Relaxed structures from a DFT study of these cases:
- an O vacancy with added N near the interface of amorphous HfO2 on amorphous InGa3Zn2O8
- an O vacancy near the interface of amorphous HfO2 on amorphous InGa3Zn2O8

They can include metastable forms and reference structures, such as a clean host or a free molecule. Learned potentials proposed many of the starting structures, and made any amorphous part.

A periodic cell (Ga30Hf40In10NO159Zn20, charge +3, net moment 2 μB), relaxed in r2SCAN:
260
Lattice="11 0 0 0 11 0 0 0 25.96" pbc="T T T"
Ga 0.924 4.814 0.219
O 0.666 1.295 0.36
Ga 1.87 9.321 0.557
O 4.337 10.972 0.648
O 4.579 5.707 0.708
O 0.674 7.945 0.756
O 10.313 5.8 0.94
O 3.528 8.445 0.899
Zn 4.804 1.874 1.006
In 9.758 2.436 1.089
O 7.717 9.944 1.325
Zn 7.31 0.843 1.729
O 1.883 5.481 1.701
O 7.234 5.867 1.697
Zn 7.132 7.96 1.804
In 9.805 9.826 1.849
O 1.044 10.325 1.921
Ga 1.423 1.279 2.116
O 6.256 2.615 2.141
Zn 5.766 4.571 2.095
Ga 4.542 9.77 2.101
O 3.181 2.006 2.17
Ga 0.544 6.757 2.273
O 9.113 7.781 2.322
O 0.612 3.023 2.358
O 9.349 0.864 2.469
Ga 8.931 5.588 2.544
In 3.497 6.765 2.463
O 8.914 3.708 2.556
Zn 2.687 3.818 2.71
O 5.268 8.071 2.852
O 5.793 0.056 2.989
O 1.73 7.859 3.153
O 4.281 4.911 3.374
O 3.361 10.161 3.466
Zn 7.578 2.854 3.644
O 10.62 5.78 3.558
Zn 4.072 1 3.709
Ga 1.521 9.667 3.728
Ga 0.202 4.054 3.872
O 1.182 0.759 4.041
O 10.308 9.659 4.008
O 8.19 6.06 4.288
In 10.089 0.811 4.503
In 9.075 7.958 4.489
Ga 6.762 10.665 4.486
O 1.933 4.242 4.565
Ga 5.466 7.903 4.709
O 7.119 8.9 4.694
O 8.022 1.008 4.935
O 3.479 6.908 4.87
O 10.259 2.971 5.026
O 6.631 3.564 5.118
Ga 3.487 5.062 5.156
O 3.703 1.993 5.25
Ga 7.214 5.211 5.55
O 1.617 9.348 5.59
O 5.894 6.457 5.72
O 5.877 0.267 5.987
In 1.896 1.326 5.978
Ga 2.754 8.048 6.095
Zn 5.074 2.918 6.161
O 4.564 8.729 6.332
O 9.714 7.937 6.473
O 10.809 0.372 6.557
Zn 10.991 9.365 6.645
Ga 7.448 1.17 6.763
Ga 10.413 3.43 6.793
O 4.082 4.545 6.845
Ga 4.71 10.426 7.098
O 1.042 2.712 7.299
O 7.885 5.235 7.299
O 10.481 5.179 7.292
O 3.008 0.094 7.378
Zn 5.634 7.272 7.403
O 6.286 2.351 7.603
O 9.063 2.357 7.58
Ga 9.076 6.65 7.619
O 2.001 7.472 7.679
O 8.285 10.816 7.802
Ga 9.915 0.668 8.208
Zn 0.917 5.919 8.179
O 7.36 7.693 8.264
O 5.717 10.444 8.635
In 7.644 3.644 8.692
O 0.325 9.887 8.671
Ga 4.22 4.717 8.754
Ga 7.395 9.482 8.845
O 4.518 6.705 8.883
Ga 2.143 10.407 8.852
Zn 1.807 2.69 8.974
Zn 5.428 1.567 9.2
O 3.767 2.938 9.193
O 10.13 6.938 9.227
Ga 2.808 7.452 9.407
O 3.39 9.234 9.537
O 5.981 4.668 9.641
O 2.337 5.53 9.552
O 1.908 0.826 9.97
Ga 10.644 8.701 9.977
O 9.909 1.123 10.063
O 7.117 2.107 10.143
O 8.875 9.418 10.128
In 6.301 6.699 10.177
O 8.796 4.209 10.446
O 6.354 8.88 10.506
O 1.286 7.851 10.589
Ga 4.792 9.945 10.626
O 1.177 3.245 10.725
Ga 9.473 5.915 10.681
O 4.78 0.76 10.815
Ga 8.293 1.023 11.022
Zn 0.482 0.345 11.117
In 3.265 2.08 11.221
Ga 1.826 4.96 11.303
O 8.109 6.934 11.261
Zn 7.124 3.493 11.641
In 10.33 3.037 11.736
O 10.869 5.296 11.711
Ga 7.876 8.878 11.667
O 3.412 4.081 11.825
O 10.956 9.568 11.823
O 5.099 6.638 11.894
O 7.656 10.788 12.219
O 4.374 9.384 12.333
O 8.438 2.247 12.512
Ga 1.034 8.072 12.476
Ga 4.758 5.029 12.577
O 10.929 1.197 12.765
O 1.948 6.314 12.798
O 2.745 1.054 12.949
Zn 5.555 8.098 13.129
O 6.062 3.893 13.179
O 7.439 8.423 13.392
Zn 10.206 10.358 13.423
O 0.649 3.568 13.493
O 10.538 7.473 13.491
Zn 3.337 10.305 13.54
Hf 0.101 5.518 13.816
O 2.042 8.68 14.009
Hf 7.33 0.728 14.084
Hf 1.39 1.794 14.177
O 9.057 5.363 14.154
O 4.06 5.29 14.317
Zn 8.703 7.352 14.291
Hf 3.057 6.986 14.638
O 8.854 10.681 14.781
O 5.601 1.795 14.889
O 4.856 7.894 14.949
O 0.406 10.801 14.954
O 2.894 2.854 15.243
Hf 4.836 3.654 15.197
O 6.182 10.402 15.215
O 8.396 2.104 15.28
O 1.388 5.924 15.337
O 3.074 10.726 15.442
Hf 8.254 4.09 15.46
N 10.532 4.046 15.796
O 6.462 4.773 15.95
Hf 9.922 0.895 16.123
O 0.702 1.891 16.113
Hf 1.494 9.553 16.135
O 7.998 7.584 16.189
Hf 4.767 0.464 16.313
Hf 6.23 8.647 16.316
O 2.668 7.704 16.606
O 10.912 8.029 16.659
O 0.183 4.207 16.854
Hf 2.221 2.925 17.227
O 4.414 3.575 17.151
O 8.609 4.515 17.343
Hf 0.999 6.441 17.267
O 4.834 9.713 17.496
O 10.126 10.419 17.489
O 5.495 7.209 17.628
O 6.097 1.17 17.681
O 3.473 1.413 17.799
Hf 6.919 5.726 17.849
Hf 9.14 8.478 17.767
O 9.564 1.926 17.875
O 7.453 9.617 17.877
O 2.071 10.011 17.936
O 2.183 4.819 18.088
Hf 3.716 8.111 18.444
O 1.108 1.892 18.742
Hf 5.274 2.729 18.849
O 10.787 5.753 18.805
O 8.244 6.9 18.774
Hf 10.156 3.673 18.869
O 1.72 7.487 18.996
Hf 10.215 0.512 19.236
O 6.061 4.639 19.198
Hf 6.626 10.995 19.326
Hf 2.713 0.412 19.413
O 10.196 8.381 19.518
O 3.877 6.454 19.702
O 7.032 2.054 19.841
O 4.724 0.924 19.993
O 8.788 4.49 19.999
Hf 1.835 5.601 20.018
O 3.468 9.435 20.034
O 8.543 10.774 20.111
O 0.821 10.768 20.228
O 4.196 3.413 20.432
O 0.676 3.968 20.367
Hf 9.511 6.419 20.431
O 9.875 2.137 20.479
Hf 0.912 8.755 20.596
O 6.28 9.749 20.951
O 2.436 1.59 21.172
Hf 4.774 5.286 21.192
Hf 7.77 3.202 21.327
O 0.453 6.749 21.27
O 8.207 7.642 21.359
Hf 0.622 2.285 21.55
O 6.694 4.867 21.845
O 2.718 5.541 21.799
Hf 4.47 9.014 21.885
Hf 8.224 9.585 21.855
O 5.385 7.145 21.998
O 10.389 9.419 21.96
Hf 4.281 1.996 22.058
O 2.372 8.396 22.081
O 9.16 5.482 22.316
O 6.315 2.135 22.486
O 4.298 10.933 22.511
O 4.333 3.961 22.91
Hf 7.299 6.605 22.914
O 8.776 2.75 23.01
O 0.55 3.459 23.131
Hf 1.713 6.743 23.133
O 0.495 0.914 23.215
O 7.308 8.645 23.49
O 8.782 10.709 23.505
Hf 10.777 10.131 23.803
Hf 9.697 4.374 23.923
O 3.239 1.685 24.017
O 0.403 8.171 23.967
O 4.349 8.886 24.005
Hf 7.159 2.159 24.428
O 5.888 5.927 24.441
O 3.189 6.347 24.407
O 0.383 5.757 24.508
O 8.626 6.401 24.608
Hf 3.981 10.826 24.563
O 6.127 0.258 24.652
Hf 1.328 2.165 24.671
Hf 4.212 4.452 24.82
O 1.956 10.253 24.938
O 8.088 3.867 25.121
Hf 7.566 9.937 25.164
O 5.47 2.956 25.399
Hf 10.257 7.323 25.409
Hf 4.726 7.427 25.374
O 10.738 3.466 25.526
O 2.392 3.801 25.478
O 9.679 9.368 25.536
Zn 7.28 5.462 25.809
O 8.252 1.208 25.879
O 6.403 8.327 25.937

A periodic cell (Ga30Hf40In10NO159Zn20, charge +1), relaxed in r2SCAN:
260
Lattice="11 0 0 0 11 0 0 0 25.96" pbc="T T T"
Ga 0.899 4.829 0.185
O 0.65 1.316 0.377
Ga 1.833 9.351 0.552
O 4.543 5.723 0.728
O 4.306 10.977 0.656
O 0.548 8.053 0.814
O 10.296 5.826 0.935
O 3.474 8.447 0.903
Zn 4.79 1.876 0.992
In 9.761 2.432 1.097
O 7.711 9.951 1.311
Zn 7.305 0.845 1.711
O 1.852 5.5 1.672
O 7.202 5.855 1.701
Zn 7.097 7.963 1.79
In 9.801 9.802 1.825
O 1.056 10.356 1.941
Ga 1.42 1.286 2.127
O 6.24 2.618 2.14
Zn 5.726 4.568 2.072
Ga 4.516 9.771 2.095
O 3.175 2.017 2.177
Ga 0.524 6.768 2.261
O 9.046 7.774 2.342
O 0.606 3.028 2.378
O 9.35 0.851 2.468
Ga 8.909 5.608 2.536
In 3.482 6.762 2.454
O 8.917 3.72 2.559
Zn 2.647 3.831 2.7
O 5.246 8.075 2.854
O 5.784 0.057 2.979
O 1.724 7.852 3.151
O 4.252 4.901 3.374
O 3.359 10.161 3.485
Zn 7.562 2.87 3.629
O 10.603 5.795 3.554
Zn 4.067 1.007 3.71
Ga 1.517 9.66 3.731
Ga 0.168 4.064 3.877
O 10.304 9.641 3.991
O 1.177 0.76 4.062
O 8.184 6.048 4.298
In 10.085 0.794 4.502
In 9.058 7.954 4.5
Ga 6.752 10.662 4.474
O 1.903 4.259 4.564
Ga 5.447 7.894 4.71
O 7.101 8.896 4.701
O 8.02 0.993 4.933
O 3.475 6.902 4.874
O 10.245 2.965 5.032
O 6.621 3.557 5.117
Ga 3.467 5.052 5.155
O 3.69 2.002 5.253
Ga 7.21 5.201 5.561
O 1.605 9.325 5.59
O 5.894 6.453 5.724
O 5.86 0.271 5.969
In 1.892 1.315 5.994
Ga 2.747 8.033 6.108
Zn 5.066 2.915 6.172
O 4.556 8.719 6.331
O 9.708 7.924 6.481
O 10.808 0.353 6.563
Zn 10.997 9.341 6.673
Ga 7.443 1.154 6.759
Ga 10.412 3.422 6.8
O 4.07 4.542 6.84
Ga 4.712 10.416 7.093
O 1.038 2.699 7.313
O 7.902 5.211 7.298
O 10.497 5.174 7.28
O 3.006 0.071 7.374
Zn 5.626 7.264 7.409
O 6.289 2.339 7.598
O 9.062 2.346 7.581
Ga 9.087 6.63 7.635
O 2 7.454 7.689
O 8.287 10.797 7.78
Ga 9.909 0.656 8.208
Zn 0.907 5.903 8.228
O 7.367 7.675 8.254
O 5.734 10.427 8.61
In 7.649 3.63 8.707
O 0.348 9.841 8.672
Ga 4.205 4.707 8.759
Ga 7.406 9.466 8.841
O 4.514 6.7 8.883
Ga 2.154 10.389 8.864
Zn 1.787 2.68 9.001
Zn 5.444 1.557 9.202
O 3.762 2.92 9.18
O 10.146 6.899 9.245
Ga 2.809 7.434 9.423
O 3.403 9.217 9.54
O 5.975 4.668 9.591
O 2.339 5.507 9.564
O 1.906 0.809 9.969
O 9.923 1.075 10.048
Ga 10.662 8.674 9.998
O 7.138 2.087 10.141
O 8.894 9.402 10.11
In 6.327 6.686 10.163
O 8.788 4.201 10.466
O 6.379 8.879 10.49
O 1.298 7.819 10.603
Ga 4.804 9.919 10.641
O 1.167 3.227 10.742
Ga 9.502 5.888 10.745
O 4.777 0.733 10.784
Ga 8.319 1.006 11.02
Zn 0.486 0.321 11.132
In 3.278 2.063 11.224
O 8.132 6.94 11.237
Ga 1.805 4.955 11.343
Zn 7.205 3.499 11.669
Ga 7.902 8.886 11.667
In 10.362 3.051 11.847
O 3.401 4.067 11.803
O 10.883 5.266 11.77
O 10.959 9.515 11.841
O 5.14 6.625 11.872
O 7.677 10.779 12.226
O 4.415 9.344 12.337
O 8.479 2.206 12.512
Ga 4.764 5.008 12.528
Ga 1.04 7.994 12.515
O 10.981 1.177 12.775
O 2.006 6.295 12.808
O 2.785 0.99 12.921
O 6.015 3.81 13.086
Zn 5.614 8.069 13.137
O 7.497 8.396 13.381
O 0.697 3.539 13.545
Zn 10.276 10.331 13.459
O 10.598 7.411 13.59
Zn 3.367 10.248 13.556
O 9.02 5.247 13.989
Hf 0.157 5.454 14.007
O 2.069 8.654 14.01
Hf 7.422 0.764 14.107
Hf 1.479 1.781 14.188
Zn 8.688 7.197 14.229
O 4.207 5.316 14.291
Hf 3.143 6.98 14.639
O 8.918 10.679 14.797
O 5.728 1.82 14.898
O 4.931 7.917 14.957
O 0.501 10.804 14.957
O 3.042 2.787 15.221
Hf 4.998 3.704 15.185
O 6.238 10.421 15.228
O 8.565 2.141 15.264
O 1.714 5.737 15.351
O 3.152 10.661 15.45
Hf 8.52 4.125 15.597
O 6.644 4.827 15.899
N 10.418 4.962 15.987
Hf 10.012 0.884 16.133
O 0.714 1.968 16.063
O 8.011 7.569 16.149
Hf 1.504 9.476 16.146
Hf 4.794 0.514 16.267
Hf 6.281 8.662 16.341
O 2.698 7.712 16.582
O 10.976 8.017 16.623
O 0.198 4.211 16.982
O 4.547 3.699 17.129
Hf 0.888 6.239 17.149
Hf 2.203 3.024 17.163
O 10.207 10.365 17.467
O 6.13 1.215 17.648
O 8.481 4.3 17.616
O 5.496 7.233 17.631
O 4.942 9.801 17.62
O 3.526 1.51 17.733
Hf 9.203 8.421 17.702
O 7.54 9.606 17.843
O 9.599 1.83 17.895
Hf 6.896 5.688 17.857
O 2.135 10.021 17.907
O 2.266 4.859 18.128
Hf 3.682 8.126 18.421
O 1.228 1.978 18.688
O 8.267 6.857 18.734
Hf 5.258 2.743 18.821
Hf 10.137 3.659 18.842
O 10.776 5.763 18.881
O 1.682 7.503 18.976
Hf 6.512 10.93 19.222
Hf 10.09 0.395 19.261
Hf 2.674 0.487 19.32
O 6.039 4.681 19.293
O 10.171 8.432 19.507
O 3.872 6.518 19.714
O 6.972 2.045 19.838
O 4.673 0.917 19.941
Hf 1.804 5.628 19.979
O 3.357 9.434 20.049
O 8.405 10.764 20.105
O 8.866 4.483 20.163
O 0.792 10.786 20.158
O 9.897 2.067 20.446
O 4.181 3.404 20.43
O 0.695 3.965 20.391
Hf 9.502 6.442 20.447
Hf 0.962 8.766 20.513
O 6.186 9.708 20.892
O 2.413 1.556 21.176
Hf 4.761 5.302 21.156
Hf 7.696 3.206 21.289
O 0.432 6.801 21.277
O 8.125 7.651 21.333
Hf 0.61 2.284 21.508
O 2.7 5.574 21.779
Hf 8.133 9.586 21.82
O 6.673 4.878 21.888
Hf 4.416 9.015 21.858
O 10.31 9.46 21.914
Hf 4.248 1.994 22.03
O 5.337 7.145 22.019
O 2.328 8.43 22.104
O 9.157 5.619 22.422
O 6.271 2.129 22.506
O 4.297 10.935 22.513
O 4.29 3.958 22.898
Hf 7.258 6.629 22.93
O 8.753 2.759 22.953
O 0.518 3.442 23.13
Hf 1.678 6.767 23.096
O 0.457 0.914 23.216
O 7.207 8.678 23.47
O 8.699 10.725 23.481
Hf 10.694 10.141 23.739
Hf 9.7 4.344 23.868
O 3.212 1.69 24.011
O 0.369 8.197 23.959
O 4.297 8.892 24.007
Hf 7.135 2.182 24.412
O 3.135 6.345 24.414
O 0.347 5.774 24.496
O 5.831 5.934 24.456
Hf 3.96 10.833 24.553
O 6.103 0.285 24.688
Hf 1.303 2.15 24.661
O 8.518 6.557 24.687
Hf 4.176 4.458 24.789
O 1.947 10.287 24.948
O 8.053 3.923 25.039
Hf 7.522 9.927 25.145
O 5.449 2.98 25.403
Hf 10.222 7.338 25.384
Hf 4.668 7.433 25.361
O 10.706 3.479 25.527
O 2.361 3.8 25.468
O 9.625 9.393 25.5
Zn 7.25 5.481 25.804
O 8.241 1.271 25.887
O 6.329 8.356 25.953

A periodic cell (Ga30Hf40In10NO159Zn20, charge +2, net moment 1 μB), relaxed in r2SCAN:
260
Lattice="11 0 0 0 11 0 0 0 25.96" pbc="T T T"
O 6.309 8.374 0.005
Ga 0.868 4.821 0.217
O 0.623 1.297 0.368
Ga 1.826 9.32 0.564
O 4.301 10.96 0.648
O 4.531 5.716 0.708
O 0.594 7.976 0.791
O 3.473 8.437 0.905
Zn 4.774 1.86 0.999
O 10.279 5.8 0.951
In 9.731 2.41 1.1
O 7.697 9.938 1.341
Zn 7.281 0.831 1.748
O 1.848 5.481 1.69
O 7.193 5.851 1.709
Zn 7.097 7.95 1.799
In 9.787 9.804 1.853
O 1.025 10.332 1.929
Ga 1.401 1.27 2.125
O 6.231 2.59 2.141
Zn 5.748 4.545 2.109
Ga 4.521 9.754 2.093
O 3.157 1.999 2.167
Ga 0.522 6.751 2.282
O 9.069 7.764 2.325
O 0.589 3.011 2.372
O 9.331 0.845 2.482
O 8.884 3.698 2.541
Ga 8.907 5.579 2.538
In 3.478 6.749 2.461
Zn 2.65 3.813 2.694
O 5.248 8.058 2.845
O 5.777 0.036 3.006
O 1.715 7.842 3.163
O 4.259 4.881 3.357
O 3.343 10.147 3.456
Zn 7.575 2.831 3.64
O 10.602 5.766 3.56
Zn 4.052 0.986 3.7
Ga 1.508 9.651 3.731
Ga 0.189 4.043 3.889
O 10.317 9.627 4
O 1.183 0.744 4.054
O 8.186 6.031 4.287
In 10.101 0.782 4.518
In 9.075 7.928 4.493
Ga 6.753 10.636 4.497
O 1.924 4.242 4.555
Ga 5.469 7.861 4.697
O 7.118 8.868 4.681
O 3.499 6.883 4.848
O 8.039 0.955 4.953
O 10.229 2.956 5.023
O 6.612 3.54 5.091
Ga 3.493 5.03 5.144
O 3.709 1.937 5.269
Ga 7.228 5.166 5.554
O 1.651 9.337 5.593
O 5.918 6.424 5.711
O 5.91 0.217 6.027
In 1.924 1.227 6.02
Ga 2.774 8.015 6.087
Zn 5.093 2.862 6.165
O 4.585 8.685 6.322
O 9.759 7.883 6.456
O 10.843 0.321 6.561
Zn 0.035 9.306 6.67
Ga 7.519 1.084 6.793
Ga 10.439 3.374 6.795
O 4.12 4.513 6.805
Ga 4.74 10.36 7.125
O 1.071 2.666 7.281
O 10.534 5.124 7.3
O 7.949 5.159 7.281
O 3.052 0.042 7.43
Zn 5.691 7.251 7.388
O 6.36 2.311 7.578
O 9.123 2.275 7.606
Ga 9.149 6.584 7.609
O 2.041 7.412 7.66
O 8.363 10.731 7.83
Zn 0.94 5.877 8.244
O 7.443 7.605 8.237
Ga 10.001 0.573 8.262
O 5.811 10.316 8.621
In 7.732 3.586 8.7
Ga 4.218 4.672 8.718
O 0.376 9.844 8.66
O 4.569 6.648 8.839
Ga 7.514 9.373 8.867
Ga 2.18 10.392 8.93
Zn 1.656 2.688 9.026
Zn 5.547 1.517 9.133
O 3.714 2.9 9.07
O 10.213 6.9 9.219
Ga 2.88 7.402 9.374
O 3.462 9.194 9.515
O 6.009 4.589 9.583
O 2.371 5.493 9.576
O 1.868 0.81 10.017
Ga 10.746 8.72 10.043
O 9.972 0.974 10.104
O 7.226 2.017 10.121
In 6.36 6.612 10.134
O 8.964 9.302 10.188
O 8.874 4.153 10.495
O 1.393 7.857 10.545
O 6.473 8.778 10.477
Ga 4.939 9.893 10.513
O 4.838 0.713 10.671
O 1.049 3.245 10.742
Ga 9.551 5.872 10.657
Ga 8.37 0.885 11.025
In 3.36 2.071 11.024
O 8.143 6.823 11.245
Zn 0.498 0.467 11.37
Ga 1.816 4.871 11.364
Zn 7.244 3.425 11.575
O 3.48 4.053 11.695
O 10.944 5.409 11.747
Ga 7.941 8.733 11.728
O 5.069 6.697 11.787
O 0.128 9.608 11.87
In 10.32 3.161 12.114
O 7.667 10.639 12.209
O 4.607 9.454 12.267
Ga 4.735 5.077 12.438
Ga 1.32 8.132 12.403
O 8.432 2.076 12.53
O 2.925 1.153 12.79
O 2.13 6.373 12.794
O 0.149 1.418 13.02
O 6.179 4.081 12.955
Zn 5.607 8.072 13.097
Zn 3.494 10.407 13.345
O 1.229 3.883 13.365
O 10.78 7.603 13.461
O 7.529 8.154 13.458
Zn 10.3 9.479 13.756
Hf 0.219 5.671 13.851
O 2.356 8.733 13.912
Hf 7.492 0.707 14.031
O 9.638 4.45 14.014
Hf 1.803 2.14 14.06
O 4.272 5.313 14.283
Hf 3.095 6.913 14.631
O 5.904 2.04 14.736
Zn 8.159 6.875 14.731
O 8.932 10.527 14.67
O 4.844 7.911 14.896
Hf 5.595 4.006 15.004
O 3.182 0.139 15.168
O 6.092 10.612 15.247
O 8.646 1.964 15.285
O 1.602 5.683 15.341
O 0.397 10.175 15.263
O 3.309 2.799 15.483
O 7.294 5.05 15.477
O 0.757 1.835 15.793
N 9.96 6.561 15.76
Hf 9.06 3.824 15.856
Hf 10.096 0.587 16.005
Hf 4.73 1.078 16.103
Hf 2.129 9.72 16.082
O 7.566 7.7 16.424
Hf 5.871 8.868 16.358
O 2.425 7.681 16.567
O 10.203 7.553 16.666
O 10.927 4.104 16.84
O 5.481 3.906 17.029
Hf 1.893 2.974 17.135
Hf 0.767 6.17 17.151
O 4.188 9.634 17.192
O 9.694 10.27 17.514
O 5.246 7.149 17.597
O 5.937 1.125 17.703
O 9.662 1.824 17.725
O 8.405 4.296 17.676
Hf 6.754 5.65 17.77
O 1.736 10.447 17.822
O 3.499 1.865 17.87
O 2.128 4.818 18.031
Hf 8.663 8.51 17.978
O 6.926 9.571 18.117
Hf 3.544 7.956 18.444
O 1.045 1.952 18.663
Hf 5.267 2.869 18.84
Hf 10.099 3.607 18.869
O 10.708 5.669 18.881
O 8.048 6.769 18.862
O 1.536 7.474 18.933
Hf 10.132 0.43 19.155
Hf 2.639 0.539 19.339
Hf 6.477 0.095 19.448
O 5.977 4.805 19.393
O 10.035 8.35 19.528
O 3.703 6.394 19.737
O 6.947 2.148 19.812
O 3.391 9.437 19.91
O 4.633 0.956 20.019
Hf 1.704 5.59 20.016
O 8.444 10.756 20.093
O 8.836 4.433 20.198
O 0.754 10.772 20.201
O 9.838 2.035 20.4
O 4.154 3.431 20.448
O 0.661 3.902 20.395
Hf 9.407 6.392 20.465
Hf 0.785 8.745 20.551
O 2.337 1.608 21.132
O 6.19 9.825 21.063
Hf 4.699 5.306 21.22
O 0.358 6.747 21.28
Hf 7.636 3.271 21.355
O 8.097 7.668 21.369
Hf 0.506 2.237 21.549
O 2.604 5.531 21.812
Hf 4.35 9.037 21.841
Hf 8.143 9.604 21.876
Hf 4.181 2.011 22.047
O 6.614 4.892 21.964
O 5.292 7.187 21.984
O 2.274 8.407 22.024
O 10.307 9.425 21.958
O 9.083 5.592 22.423
O 6.212 2.115 22.494
O 4.154 10.944 22.499
O 4.247 3.972 22.923
O 8.702 2.768 22.976
Hf 7.239 6.65 22.963
O 0.438 3.43 23.138
Hf 1.645 6.755 23.118
O 0.452 0.895 23.231
O 7.267 8.668 23.535
O 8.724 10.735 23.518
Hf 10.711 10.125 23.801
Hf 9.639 4.367 23.925
O 3.168 1.695 24.025
O 0.34 8.175 23.974
O 4.276 8.893 23.979
Hf 7.086 2.155 24.422
O 3.112 6.359 24.413
O 0.317 5.759 24.506
O 5.812 5.953 24.455
O 6.063 0.263 24.645
Hf 3.918 10.83 24.553
Hf 1.263 2.172 24.67
O 8.528 6.46 24.698
Hf 4.145 4.468 24.83
O 1.91 10.245 24.946
O 8.018 3.871 25.099
Hf 7.515 9.958 25.188
O 5.411 2.965 25.4
Hf 10.201 7.324 25.419
Hf 4.656 7.449 25.363
O 10.674 3.471 25.544
O 2.329 3.807 25.477
O 9.63 9.379 25.54
Zn 7.203 5.449 25.82
O 8.187 1.21 25.881
